Relaxed point defects in AsSeS (C2/m)

Each is one defect in a periodic cell, named by the atoms that it adds and removes. Nearby atoms may have rearranged, and its site needn't be the most stable one. Unless it was free, the lattice is the bulk crystal's, which may come from another functional.

One interstitial Se atom (As16S16Se17, charge +5, atomic moments summing to 0.7 μB), loosely relaxed in r2SCAN+rVV10:
49
Lattice="-10.6242 0 0.1447 5.2967 7.561 6.6939 -5.2967 7.561 -6.6939" pbc="T T T"
Se -11.923 7.608 -5.591
As -14.289 7.699 -5.649
S -3.603 5.394 -3.67
Se -7.393 8.623 -3.697
S -6.1 6.87 -3.623
S -3.554 9.822 -3.646
S -7.024 3.464 -2.887
S -12.226 9.73 -2.948
S -12.32 5.436 -2.837
S -9.399 6.766 -2.836
S -6.995 11.72 -2.745
As -1.462 11.235 -1.269
As -6.973 1.84 -1.23
As -1.708 3.952 -1.186
Se -3.98 7.715 -1.079
Se -4.038 3.693 -1.009
Se -9.264 5.511 -1.046
As -1.62 7.572 -1.036
As -6.882 9.739 -1.016
As -6.938 13.389 -0.969
As -6.837 5.536 -0.852
Se -9.253 9.465 -0.865
Se -3.785 11.521 -0.755
Se -9.297 1.847 -0.721
Se -9.314 13.349 -0.57
As -3.723 1.898 0.637
Se -6.682 7.578 0.719
Se -1.405 9.422 0.677
As -3.846 9.511 0.73
Se -1.411 5.752 0.751
Se -6.723 11.357 0.925
Se -1.334 2.098 0.96
Se -6.699 3.911 0.975
As -9.045 7.805 1.084
As -9.092 11.433 1.418
Se -1.522 13.255 1.364
As -3.74 5.794 1.559
As -9.011 3.968 1.659
As -3.901 12.959 1.983
S 1.729 9.319 2.806
S 1.706 5.839 2.933
S -3.569 7.597 3.003
S -3.663 10.967 3.092
S -3.575 4.123 3.162
S -6.996 9.279 3.678
S -7.016 5.765 3.85
S -1.691 7.529 3.837
As 3.689 7.581 5.168
Se 1.404 7.545 5.826

One interstitial Se atom (As16S16Se17, charge -3, atomic moments summing to 0.6 μB), loosely relaxed in r2SCAN+rVV10:
49
Lattice="-10.6242 0 0.1447 5.2967 7.561 6.6939 -5.2967 7.561 -6.6939" pbc="T T T"
Se -11.89 7.412 -5.793
As -14.422 7.641 -5.747
S -3.569 9.578 -3.791
S -3.829 5.558 -3.723
S -8.903 7.639 -3.68
S -12.529 5.572 -2.895
S -7.002 7.629 -2.929
S -7.042 11.193 -2.88
S -12.32 9.577 -2.812
S -6.771 3.6 -2.739
As -1.687 3.883 -1.387
As -6.876 9.377 -1.357
As -1.546 11.382 -1.43
As -6.658 1.689 -1.222
As -1.465 7.54 -0.892
Se -3.93 11.325 -0.871
Se -9.245 5.682 -0.761
Se -9.275 9.398 -0.838
As -6.795 13.16 -0.766
Se -9.045 1.807 -0.726
Se -4.079 3.892 -0.728
As -6.76 5.63 -0.661
Se -3.973 7.546 -0.741
Se -9.334 13.373 -0.722
Se -1.344 5.666 0.75
As -9.181 7.603 0.849
Se -1.235 9.329 0.754
As -3.894 13.176 0.755
Se -1.37 13.301 0.824
Se -1.384 1.886 0.897
As -3.862 5.69 0.906
Se -6.7 7.532 0.946
Se -6.884 11.422 0.891
Se -6.665 3.822 1.01
As -3.625 9.347 1.429
As -9.276 11.56 1.366
As -3.769 1.832 1.454
As -9.065 3.847 1.514
S 1.46 9.613 2.742
S -3.196 11.298 2.881
S -3.62 3.632 2.982
S 1.684 5.586 2.955
S -3.394 7.643 3.065
Se -5.367 10.332 3.431
S -1.472 7.667 3.746
S -7.039 5.573 3.848
S -7.48 9.45 4.011
Se 1.358 7.461 5.905
As 3.878 7.585 5.976

One interstitial S atom (As16S17Se16, charge +2), loosely relaxed in r2SCAN+rVV10:
49
Lattice="-10.6242 0 0.1447 5.2967 7.561 6.6939 -5.2967 7.561 -6.6939" pbc="T T T"
Se -12.04 7.577 -5.791
As -14.404 7.588 -5.271
S -3.609 9.508 -3.877
S -3.783 5.983 -3.725
S -8.959 7.733 -3.655
S -11.715 4.311 -3.401
S -12.452 6.139 -3.011
S -6.993 11.281 -2.986
S -6.708 3.71 -2.944
S -7.056 7.729 -2.915
S -12.364 9.557 -2.86
As -6.862 9.529 -1.469
As -1.612 11.209 -1.399
As -6.751 2.124 -1.23
As -1.738 3.257 -1.133
Se -4.017 3.76 -0.969
As -6.921 13.577 -1.025
Se -9.186 1.978 -0.902
Se -9.221 5.651 -0.86
As -6.862 5.801 -0.789
Se -3.82 7.569 -0.684
Se -9.157 9.516 -0.749
Se -3.934 11.29 -0.74
Se -9.276 13.176 -0.684
As -1.419 7.579 -0.633
Se -6.714 3.787 0.804
Se -1.449 1.832 0.864
As -9.157 3.672 0.872
Se -1.345 5.644 0.89
Se -6.65 7.505 1.038
Se -1.265 9.395 1.016
As -9.037 11.253 0.977
As -3.69 13.179 1.03
Se -1.327 13.172 0.956
As -3.739 5.799 1.095
Se -6.624 11.393 1.09
As -3.803 1.93 1.416
As -3.633 9.552 1.414
As -8.982 7.428 1.621
S -3.585 3.729 2.958
S 1.694 5.626 3.001
S -3.652 7.452 3.04
S 1.709 9.218 2.995
S -3.324 11.238 3.044
S -1.772 7.505 3.82
S -7.035 5.572 3.904
S -7.075 9.035 4.012
As 3.754 7.232 5.648
Se 1.381 7.381 5.963

One interstitial S atom (As16S17Se16, charge +4), loosely relaxed in r2SCAN+rVV10:
49
Lattice="-10.6242 0 0.1447 5.2967 7.561 6.6939 -5.2967 7.561 -6.6939" pbc="T T T"
Se -11.978 7.439 -5.602
As -14.346 7.592 -5.583
S -3.559 9.532 -3.758
S -3.59 5.297 -3.646
S -6.38 8.243 -3.53
S -7.936 6.958 -3.259
S -9.512 8.227 -3.005
S -7.008 3.524 -2.874
S -12.277 5.317 -2.866
S -7.003 11.579 -2.899
S -12.337 9.532 -2.758
As -6.856 1.877 -1.277
As -1.504 3.842 -1.237
As -6.822 9.856 -1.243
Se -9.202 9.332 -1.09
As -1.52 11.277 -1.116
Se -3.94 7.459 -0.951
As -1.582 7.66 -1.036
As -6.874 13.421 -0.864
Se -3.91 11.395 -0.832
Se -9.232 1.833 -0.652
Se -3.854 3.675 -0.741
Se -9.281 5.586 -0.654
As -6.899 5.619 -0.659
Se -9.263 13.285 -0.633
Se -1.333 5.711 0.768
Se -1.362 9.404 0.794
Se -1.299 13.113 0.84
As -3.674 13.215 0.828
Se -6.692 7.529 0.911
Se -6.733 11.215 0.9
Se -6.663 3.808 1.013
As -3.723 5.881 1.026
Se -1.384 1.758 1.232
As -9.043 3.658 1.338
As -3.763 2.299 1.373
As -9.036 7.397 1.418
As -3.745 9.462 1.417
As -9.059 11.28 1.52
S 1.742 9.32 2.943
S -3.598 4.019 3.039
S 1.701 5.742 2.987
S -3.564 7.571 2.983
S -3.595 11.091 3.032
S -7.015 5.756 3.841
S -1.699 7.564 3.85
S -7.024 9.329 3.921
As 3.715 7.457 5.348
Se 1.384 7.548 5.918

One interstitial S atom (As16S17Se16, charge -2), loosely relaxed in r2SCAN+rVV10:
49
Lattice="-10.6242 0 0.1447 5.2967 7.561 6.6939 -5.2967 7.561 -6.6939" pbc="T T T"
Se -12.015 7.536 -5.835
As -14.475 7.701 -5.705
S -9.028 7.494 -3.76
S -3.845 5.669 -3.656
S -3.471 9.371 -3.739
S -7.113 3.591 -2.961
S -7.142 7.291 -3.011
S -6.931 10.937 -2.925
S -12.213 9.312 -2.764
S -12.607 5.648 -2.658
As -6.965 1.849 -1.464
As -6.758 9.084 -1.534
As -1.788 3.983 -1.129
As -1.452 7.827 -0.999
As -1.332 11.604 -1.017
Se -9.33 1.775 -0.878
As -6.634 13.405 -0.88
Se -4.11 3.675 -0.797
Se -3.769 11.297 -0.778
As -6.962 5.508 -0.679
Se -3.88 7.598 -0.699
Se -9.024 9.383 -0.691
Se -9.331 5.512 -0.61
Se -9.274 13.193 -0.606
Se -0.967 9.376 0.826
Se -1.258 13.227 0.845
Se -1.449 1.832 0.886
Se -1.356 5.592 0.937
As -3.787 13.362 0.945
Se -6.723 3.637 1.005
Se -6.641 7.225 1.066
S -6.096 9.962 1.062
As -3.691 5.95 1.171
As -9.041 7.802 1.22
As -3.72 9.75 1.187
As -3.814 1.975 1.326
Se -6.512 12.151 1.283
As -9.092 11.72 1.357
As -9.046 3.793 1.593
S 1.698 9.295 2.978
S -3.722 11.317 2.999
S -3.565 3.548 3.078
S 1.743 5.448 3.116
S -3.667 7.364 3.079
S -1.729 7.556 3.717
S -6.956 5.529 3.934
S -7.075 9.356 3.983
As 3.748 7.812 5.642
Se 1.32 7.429 5.824

One interstitial S atom (As16S17Se16, charge -4), relaxed in r2SCAN+rVV10:
49
Lattice="-10.6242 0 0.1447 5.2967 7.561 6.6939 -5.2967 7.561 -6.6939" pbc="T T T"
Se -11.954 7.537 -5.699
As -14.306 7.533 -5.052
S -8.849 7.754 -3.764
S -3.561 9.389 -3.775
S -3.516 5.812 -3.635
S -6.864 3.73 -2.909
S -7.002 7.739 -2.886
S -6.981 11.271 -2.935
S -12.243 5.91 -2.703
S -12.342 9.416 -2.725
As -6.759 1.946 -1.375
As -6.882 9.526 -1.341
As -1.529 7.545 -1.094
Se -3.818 3.893 -0.896
As -1.32 3.951 -0.854
Se -9.302 9.5 -0.866
As -1.59 11.208 -0.945
Se -9.09 1.935 -0.794
Se -3.971 7.617 -0.806
Se -4.105 11.388 -0.836
Se -9.353 13.239 -0.8
Se -9.242 5.618 -0.734
As -6.813 13.283 -0.707
As -6.603 5.789 -0.607
As -3.935 5.705 0.711
As -9.324 11.341 0.734
Se -1.424 13.163 0.738
Se -1.293 1.949 0.794
As -9.101 3.758 0.847
Se -6.798 11.467 0.844
As -4.028 13.16 0.796
Se -6.608 3.913 0.934
Se -1.473 9.567 0.915
Se -1.407 5.892 0.973
Se -6.765 7.586 0.978
As -9.247 7.357 1.326
As -3.646 1.982 1.401
As -3.831 9.599 1.581
S 1.245 9.413 2.792
S 1.606 5.743 2.949
S -3.566 3.727 2.97
S -3.683 7.812 3.059
S -3.488 11.38 3.118
S -7.102 5.609 3.827
S -1.771 7.752 3.785
S -7.602 8.831 3.751
S -6.3 10.311 3.828
As 3.702 7.184 5.537
Se 1.316 7.441 5.89

One interstitial S atom (As16S17Se16, charge +3, atomic moments summing to 0.7 μB), loosely relaxed in r2SCAN+rVV10:
49
Lattice="-10.6242 0 0.1447 5.2967 7.561 6.6939 -5.2967 7.561 -6.6939" pbc="T T T"
Se -12.03 7.615 -5.822
As -14.403 7.645 -5.298
S -3.629 9.544 -3.884
S -3.747 6.04 -3.719
S -8.975 7.777 -3.633
S -11.668 4.334 -3.446
S -12.4 6.195 -3.127
S -6.68 3.664 -2.954
S -7.02 11.311 -2.972
S -7.068 7.766 -2.902
S -12.379 9.564 -2.873
As -6.888 9.543 -1.434
As -1.605 11.206 -1.419
As -6.688 2.127 -1.166
As -1.755 3.271 -1.122
As -6.936 13.501 -1.097
Se -4.026 3.779 -1.024
Se -9.151 1.943 -0.886
Se -9.242 5.625 -0.893
As -6.885 5.809 -0.819
Se -3.838 7.574 -0.674
Se -9.182 9.53 -0.739
Se -3.922 11.271 -0.701
Se -9.291 13.181 -0.685
As -1.435 7.56 -0.634
Se -6.705 3.793 0.791
Se -1.453 1.842 0.87
As -9.16 3.692 0.886
Se -1.368 5.627 0.877
Se -6.656 7.503 1.014
Se -1.26 9.367 1.03
As -9.074 11.275 0.979
As -3.661 13.162 1.028
Se -1.298 13.179 0.991
As -3.763 5.813 1.121
Se -6.646 11.395 1.095
As -3.801 1.935 1.439
As -3.625 9.527 1.412
As -8.98 7.431 1.635
S -3.609 3.743 2.967
S 1.703 5.602 2.985
S -3.658 7.417 3.05
S 1.708 9.187 3.016
S -3.311 11.166 3.121
S -1.765 7.443 3.803
S -7.029 5.562 3.909
S -7.065 9.038 4.019
As 3.759 7.234 5.669
Se 1.383 7.351 5.984

One interstitial S atom (As16S17Se16, charge -3, atomic moments summing to 0.5 μB), loosely relaxed in r2SCAN+rVV10:
49
Lattice="-10.6242 0 0.1447 5.2967 7.561 6.6939 -5.2967 7.561 -6.6939" pbc="T T T"
Se -11.961 7.579 -5.737
As -14.27 7.544 -5.018
S -3.541 9.447 -3.783
S -8.863 7.739 -3.709
S -3.439 5.869 -3.577
S -6.919 3.79 -2.979
S -7.024 11.286 -2.877
S -7.021 7.757 -2.809
S -12.16 5.909 -2.698
S -12.316 9.486 -2.735
As -6.752 1.968 -1.472
As -6.913 9.544 -1.266
As -1.657 11.119 -1.081
As -1.458 7.423 -0.989
Se -3.682 3.894 -0.871
Se -9.073 1.944 -0.848
As -1.244 3.795 -0.781
Se -3.897 7.6 -0.756
Se -9.342 9.536 -0.752
Se -4.136 11.396 -0.834
Se -9.43 13.309 -0.843
As -7.046 13.282 -0.77
Se -9.115 5.651 -0.728
As -6.408 5.675 -0.539
As -3.926 5.674 0.726
Se -1.45 13.312 0.676
As -3.917 13.211 0.844
Se -1.295 1.902 0.87
As -9.022 3.673 0.871
Se -1.511 9.614 0.878
Se -6.855 11.482 0.902
Se -6.593 3.819 1.005
Se -1.274 5.883 0.975
Se -6.656 7.492 0.967
As -9.336 11.248 0.995
As -9.148 7.141 1.161
As -3.656 1.944 1.449
As -3.874 9.571 1.513
S 1.576 5.64 2.894
S 1.116 9.871 2.877
S -3.591 3.701 3.001
S -3.669 7.829 3.041
S -3.538 11.415 3.046
S -7.799 8.891 3.486
S -1.744 7.784 3.717
S -7.15 5.621 3.785
S -6.337 10.184 3.878
As 3.575 7.26 5.388
Se 1.223 7.467 5.847

As in place of one Se atom (As17S16Se15, charge +1), loosely relaxed in r2SCAN+rVV10:
48
Lattice="-10.6242 0 0.1447 5.2967 7.561 6.6939 -5.2967 7.561 -6.6939" pbc="T T T"
As -14.426 7.323 -5.494
As -11.981 7.704 -5.348
S -3.604 5.573 -3.752
S -8.853 7.437 -3.754
S -3.61 9.566 -3.703
S -12.29 8.991 -3.457
S -7.11 3.9 -2.88
S -6.99 7.476 -2.928
S -6.969 11.633 -2.878
S -12.375 5.551 -2.743
As -6.91 5.68 -1.42
As -6.852 13.382 -1.413
As -1.597 7.244 -1.195
As -1.532 3.593 -1.067
Se -3.954 7.582 -0.93
Se -3.906 3.751 -0.771
Se -9.25 5.717 -0.776
Se -9.232 9.502 -0.759
Se -3.919 11.306 -0.807
As -1.532 11.376 -0.786
As -6.868 9.444 -0.691
Se -9.168 13.378 -0.726
Se -9.23 1.895 -0.551
As -6.825 1.933 -0.481
As -3.75 1.836 0.844
Se -1.383 5.743 0.828
Se -1.412 13.201 0.847
Se -1.382 1.941 0.914
As -3.755 9.377 0.865
Se -1.363 9.518 0.871
Se -6.682 7.615 0.967
Se -6.67 11.324 0.995
Se -6.72 3.852 1.064
As -9.067 7.339 1.117
As -9.081 3.635 1.448
As -9.024 11.151 1.419
As -3.732 5.735 1.462
As -3.794 13.167 1.451
S 1.718 5.781 2.891
S -3.539 7.602 2.962
S 1.676 9.521 2.994
S -3.684 11.425 3.004
S -3.571 4.044 3.07
S -1.68 7.611 3.797
S -7.046 5.873 3.87
S -7.049 9.5 3.872
As 3.698 7.549 5.319
Se 1.353 7.621 5.799

As in place of one Se atom (As17S16Se15, charge +3), relaxed in r2SCAN+rVV10:
48
Lattice="-10.6242 0 0.1447 5.2967 7.561 6.6939 -5.2967 7.561 -6.6939" pbc="T T T"
As -14.337 7.18 -5.469
As -11.946 6.464 -4.833
S -3.608 9.564 -3.751
S -4.065 5.516 -3.713
S -8.78 7.831 -3.605
S -6.885 7.788 -2.872
S -6.97 11.6 -2.933
S -6.964 3.64 -2.832
S -12.816 5.887 -2.814
S -12.355 9.639 -2.809
As -6.737 1.994 -1.151
As -1.568 11.351 -1.242
As -6.882 9.279 -1.069
As -1.528 3.574 -1.006
As -1.64 7.723 -1.007
As -6.888 5.619 -0.932
Se -3.895 3.792 -0.818
Se -9.245 5.753 -0.841
Se -4.006 7.683 -0.783
Se -3.938 11.453 -0.801
Se -9.267 13.267 -0.763
Se -9.211 9.514 -0.747
Se -9.038 1.724 -0.603
Se -1.357 5.73 0.745
Se -1.388 9.487 0.822
Se -1.286 13.251 0.822
Se -1.298 1.973 0.883
Se -6.607 3.763 0.897
Se -6.687 7.536 0.875
As -3.644 13.233 0.935
As -3.749 5.653 1.046
As -9.105 7.372 1.167
Se -6.713 11.679 1.202
As -9.009 3.513 1.309
As -3.651 1.913 1.393
As -3.761 9.484 1.362
As -9.078 11.142 1.434
S 1.719 5.729 2.876
S -3.642 7.588 2.917
S 1.699 9.413 2.936
S -3.555 3.954 2.972
S -3.565 11.149 3.163
S -1.753 7.61 3.682
S -7.037 5.753 3.846
S -7.07 9.354 3.928
As -1.658 5.815 5.221
As 3.762 7.448 5.422
Se 1.394 7.559 5.985

As in place of one Se atom (As17S16Se15, charge +7), loosely relaxed in r2SCAN+rVV10:
48
Lattice="-10.6242 0 0.1447 5.2967 7.561 6.6939 -5.2967 7.561 -6.6939" pbc="T T T"
As -14.245 7.154 -5.476
As -11.867 6.379 -4.895
S -4.017 5.532 -3.698
S -8.812 7.904 -3.656
S -3.559 9.729 -3.632
S -7.005 11.571 -2.972
S -6.991 3.647 -2.888
S -6.922 7.774 -2.938
S -12.751 5.866 -2.842
S -12.307 9.794 -2.828
As -6.982 13.348 -1.485
As -6.69 2.053 -1.166
As -1.522 3.472 -1.184
As -6.883 9.249 -1.085
As -6.827 5.648 -1.02
As -1.758 7.766 -1.02
As -1.731 11.353 -1.03
Se -3.876 3.74 -0.886
Se -4.102 7.66 -0.852
Se -9.214 5.715 -0.803
Se -9.247 9.407 -0.651
Se -9.291 13.213 -0.691
Se -8.988 1.699 -0.568
Se -4.09 11.504 -0.649
Se -1.324 5.857 0.641
Se -1.223 1.993 0.79
Se -6.558 3.786 0.808
Se -6.611 7.501 0.833
Se -1.46 9.479 0.833
Se -1.285 13.247 0.848
As -3.693 5.727 1.086
As -9.013 7.352 1.104
As -3.677 13.342 1.114
As -8.959 3.534 1.182
Se -6.69 11.591 1.2
As -3.606 2.002 1.253
As -3.852 9.521 1.383
As -9.039 11.136 1.513
S -3.583 4.004 2.938
S -3.716 7.506 2.892
S 1.748 5.712 2.986
S 1.722 9.418 3.048
S -3.626 11.112 3.192
S -1.825 7.53 3.628
S -7.028 5.701 3.889
S -7.013 9.312 3.898
As 3.731 7.376 5.529
Se 1.353 7.583 6.08

As in place of one Se atom (As17S16Se15, charge -1), loosely relaxed in r2SCAN+rVV10:
48
Lattice="-10.6242 0 0.1447 5.2967 7.561 6.6939 -5.2967 7.561 -6.6939" pbc="T T T"
As -11.943 7.553 -5.788
As -14.389 7.555 -5.361
S -3.58 5.715 -3.766
S -3.581 9.377 -3.764
S -8.928 7.546 -3.726
S -7.025 3.938 -2.911
S -7.012 11.138 -2.914
S -12.354 5.7 -2.754
S -7.09 7.535 -2.849
S -12.354 9.386 -2.753
As -6.927 5.593 -1.178
As -6.924 9.505 -1.169
As -1.594 3.774 -1.142
As -1.553 7.557 -1.079
As -1.6 11.338 -1.135
As -6.865 1.74 -0.877
As -6.87 13.375 -0.886
Se -3.965 3.8 -0.787
Se -3.971 11.303 -0.795
Se -9.271 1.878 -0.701
Se -9.271 5.645 -0.681
Se -3.946 7.551 -0.704
Se -9.269 9.458 -0.688
Se -9.274 13.226 -0.707
Se -1.382 1.852 0.803
Se -1.39 13.247 0.801
Se -6.667 3.734 0.934
Se -1.334 5.661 0.898
Se -1.339 9.438 0.895
Se -6.67 11.358 0.924
Se -6.604 7.541 1.024
As -3.758 1.917 1.186
As -9.04 3.752 1.246
As -3.709 5.705 1.233
As -3.718 9.438 1.218
As -9.04 11.356 1.243
As -3.768 13.232 1.197
As -8.919 7.552 1.353
S 1.737 5.615 2.938
S 1.742 9.489 2.936
S -3.575 3.659 2.968
S -3.574 7.557 3.032
S -3.587 11.451 2.962
S -7.037 5.59 3.915
S -1.719 7.551 3.872
S -7.032 9.509 3.912
As 3.701 7.555 5.552
Se 1.334 7.554 5.821

As in place of one S atom (As17S15Se16, charge +1), relaxed in r2SCAN+rVV10:
48
Lattice="-10.6242 0 0.1447 5.2967 7.561 6.6939 -5.2967 7.561 -6.6939" pbc="T T T"
As -14.349 7.388 -5.619
Se -11.974 7.592 -5.623
S -3.443 5.521 -3.783
As -6.708 7.239 -3.553
S -8.844 7.847 -3.581
S -3.685 9.668 -3.521
S -7.112 11.551 -2.913
S -7.095 3.632 -2.824
S -12.184 5.648 -2.848
S -12.395 9.572 -2.7
As -6.906 5.551 -1.6
As -6.973 13.319 -1.435
As -1.571 7.268 -1.26
Se -3.943 7.5 -0.969
As -1.576 11.025 -0.993
As -1.545 3.685 -0.93
Se -3.952 3.833 -0.87
Se -9.221 5.66 -0.897
Se -3.898 11.49 -0.789
Se -9.28 13.297 -0.758
As -6.89 9.519 -0.711
As -6.781 1.906 -0.598
Se -9.272 9.481 -0.645
Se -9.192 1.846 -0.538
As -3.925 5.669 0.804
Se -1.467 5.66 0.756
Se -6.658 7.595 0.856
Se -1.364 9.42 0.937
As -3.745 13.287 0.89
Se -1.339 2.032 1.002
As -9.021 7.302 1.002
Se -6.692 11.261 1.009
Se -6.663 3.745 1.092
Se -1.36 13.29 1.177
As -9.013 3.669 1.535
As -3.696 9.412 1.542
As -9.049 11.153 1.499
As -3.671 2.013 1.555
S 1.837 5.715 2.846
S -3.72 3.908 3.013
S -3.595 7.62 3.007
S 1.575 9.418 2.982
S -3.693 11.192 3.063
S -6.926 5.818 3.82
S -1.694 7.588 3.808
S -7.15 9.406 3.912
As 3.67 7.563 5.203
Se 1.365 7.554 5.879

As in place of one S atom (As17S15Se16, charge +3), loosely relaxed in r2SCAN+rVV10:
48
Lattice="-10.6242 0 0.1447 5.2967 7.561 6.6939 -5.2967 7.561 -6.6939" pbc="T T T"
As -14.347 7.515 -5.69
Se -11.975 7.625 -5.675
As -6.58 7.561 -3.932
S -3.548 5.356 -3.622
S -3.448 9.735 -3.633
S -8.759 7.339 -3.535
S -7.108 11.564 -2.856
S -7.167 3.59 -2.786
S -12.157 9.63 -2.841
S -12.279 5.46 -2.723
As -1.448 11.225 -1.207
As -6.896 13.246 -1.243
As -1.569 3.937 -1.093
As -7.08 5.403 -1.072
As -6.904 1.716 -0.969
As -1.634 7.585 -1.029
Se -3.979 7.685 -1.019
Se -3.913 3.634 -0.778
Se -9.277 9.364 -0.842
As -6.913 9.509 -0.766
Se -3.794 11.409 -0.773
Se -9.426 5.62 -0.721
Se -9.234 13.253 -0.655
Se -9.27 1.798 -0.623
Se -1.41 5.714 0.849
Se -6.759 7.555 0.814
Se -1.369 9.446 0.758
As -3.722 1.822 0.888
Se -6.713 3.935 0.894
As -3.807 9.53 0.873
As -9.154 7.573 1.021
Se -6.662 11.257 0.973
Se -1.343 1.882 1.169
Se -1.322 13.203 1.223
As -3.766 5.752 1.507
As -9.057 3.874 1.566
As -9.01 11.243 1.582
As -3.705 13.141 1.577
S 1.67 5.76 2.907
S 1.721 9.348 2.918
S -3.562 7.577 3.009
S -3.711 11.226 3.046
S -3.691 4.03 3.05
S -1.687 7.529 3.843
S -7.007 9.337 3.822
S -7.067 5.746 3.872
As 3.676 7.564 5.227
Se 1.374 7.523 5.921

As in place of one S atom (As17S15Se16, charge +5), loosely relaxed in r2SCAN+rVV10:
48
Lattice="-10.6242 0 0.1447 5.2967 7.561 6.6939 -5.2967 7.561 -6.6939" pbc="T T T"
As -14.31 7.548 -5.733
Se -11.945 7.627 -5.737
As -6.556 7.546 -3.884
S -3.592 5.32 -3.615
S -8.77 7.384 -3.63
S -3.524 9.757 -3.621
S -12.223 9.598 -2.856
S -7.096 3.594 -2.835
S -12.311 5.44 -2.752
S -7.068 11.556 -2.819
As -1.44 11.149 -1.201
As -6.919 13.311 -1.186
As -6.953 1.829 -1.086
As -1.564 3.9 -1.124
As -1.653 7.528 -0.985
As -7.068 5.524 -0.906
Se -4.004 7.66 -0.872
Se -9.339 9.358 -0.884
As -6.992 9.603 -0.912
Se -9.418 5.631 -0.776
Se -9.301 1.832 -0.656
Se -3.897 3.605 -0.731
Se -3.793 11.397 -0.728
Se -9.248 13.267 -0.658
Se -1.392 5.672 0.841
Se -6.757 7.522 0.767
Se -1.348 9.43 0.757
Se -6.704 3.903 0.902
Se -6.675 11.2 0.946
As -3.652 1.854 1.036
As -9.16 7.571 1.025
As -3.781 9.565 0.98
Se -1.266 1.884 1.222
Se -1.244 13.224 1.214
As -3.635 13.245 1.419
As -3.758 5.712 1.472
As -9.052 3.866 1.591
As -9.023 11.25 1.561
S 1.643 5.786 2.908
S 1.663 9.297 2.877
S -3.588 7.525 3.027
S -3.648 4 3.105
S -3.645 11.22 3.091
S -1.701 7.52 3.801
S -7.066 9.291 3.778
S -7.1 5.754 3.871
As 3.689 7.548 5.215
Se 1.401 7.524 6.012

As in place of one S atom (As17S15Se16, charge +7), loosely relaxed in r2SCAN+rVV10:
48
Lattice="-10.6242 0 0.1447 5.2967 7.561 6.6939 -5.2967 7.561 -6.6939" pbc="T T T"
As -14.115 7.554 -5.617
Se -11.844 7.54 -5.418
As -6.415 7.56 -3.912
S -7.042 3.463 -2.962
S -8.371 7.575 -2.954
S -3.737 9.384 -2.996
S -7.047 11.646 -2.97
S -12.479 5.207 -2.897
S -3.776 5.751 -2.935
S -12.435 9.915 -2.902
Se -3.883 7.589 -1.562
As -1.619 11.506 -1.362
As -6.844 1.867 -1.253
As -1.629 3.654 -1.32
As -6.833 13.226 -1.232
As -7.095 9.401 -1.071
As -7.079 5.715 -1.043
As -1.416 7.572 -0.924
Se -9.218 1.792 -0.661
Se -3.946 3.508 -0.686
Se -9.411 5.365 -0.721
Se -9.418 9.761 -0.706
Se -3.93 11.608 -0.715
Se -9.212 13.316 -0.661
Se -6.639 3.977 0.723
Se -1.489 5.753 0.702
Se -6.796 7.571 0.719
Se -1.484 9.366 0.72
Se -6.628 11.151 0.703
As -3.717 1.854 1.122
As -8.993 3.74 1.057
As -8.981 11.385 1.07
As -3.717 13.242 1.11
Se -1.317 1.874 1.185
Se -1.319 13.236 1.207
As -3.814 5.702 1.397
As -3.803 9.378 1.43
As -9.109 7.566 1.56
S 1.692 5.812 2.947
S -3.666 4.09 3.012
S -3.634 7.552 3.042
S 1.703 9.312 2.953
S -3.66 11.017 3.014
S -1.74 7.555 3.822
S -7.042 5.854 3.881
S -7.036 9.28 3.9
As 3.753 7.571 5.444
Se 1.379 7.559 6.065

As in place of one S atom (As17S15Se16, charge +4, atomic moments summing to 0.7 μB), loosely relaxed in r2SCAN+rVV10:
48
Lattice="-10.6242 0 0.1447 5.2967 7.561 6.6939 -5.2967 7.561 -6.6939" pbc="T T T"
As -14.318 7.541 -5.717
Se -11.956 7.65 -5.696
As -6.542 7.542 -3.915
S -3.575 5.347 -3.619
S -8.73 7.312 -3.551
S -3.493 9.751 -3.614
S -7.123 3.605 -2.804
S -12.192 9.617 -2.843
S -7.074 11.581 -2.847
S -12.294 5.46 -2.741
As -1.459 11.189 -1.189
As -6.909 13.274 -1.225
As -1.557 3.927 -1.115
As -6.933 1.768 -1.048
As -7.088 5.461 -0.994
As -1.64 7.569 -1.021
Se -3.991 7.678 -0.956
Se -9.315 9.362 -0.844
As -6.957 9.522 -0.818
Se -3.898 3.618 -0.748
Se -9.435 5.612 -0.725
Se -3.806 11.407 -0.743
Se -9.238 13.265 -0.659
Se -9.289 1.82 -0.645
Se -1.413 5.699 0.839
Se -6.777 7.552 0.796
Se -1.373 9.433 0.758
As -3.687 1.817 0.943
Se -6.708 3.921 0.892
As -3.814 9.506 0.916
Se -6.668 11.235 0.945
As -9.178 7.588 1.058
Se -1.306 1.879 1.195
Se -1.263 13.204 1.199
As -3.773 5.713 1.491
As -3.645 13.149 1.531
As -9.05 3.877 1.58
As -9.011 11.267 1.558
S 1.66 5.78 2.914
S 1.689 9.33 2.894
S -3.584 7.561 2.998
S -3.666 4.036 3.093
S -3.672 11.223 3.072
S -1.706 7.537 3.813
S -7.035 9.323 3.785
S -7.073 5.744 3.867
As 3.68 7.559 5.196
Se 1.402 7.518 5.971
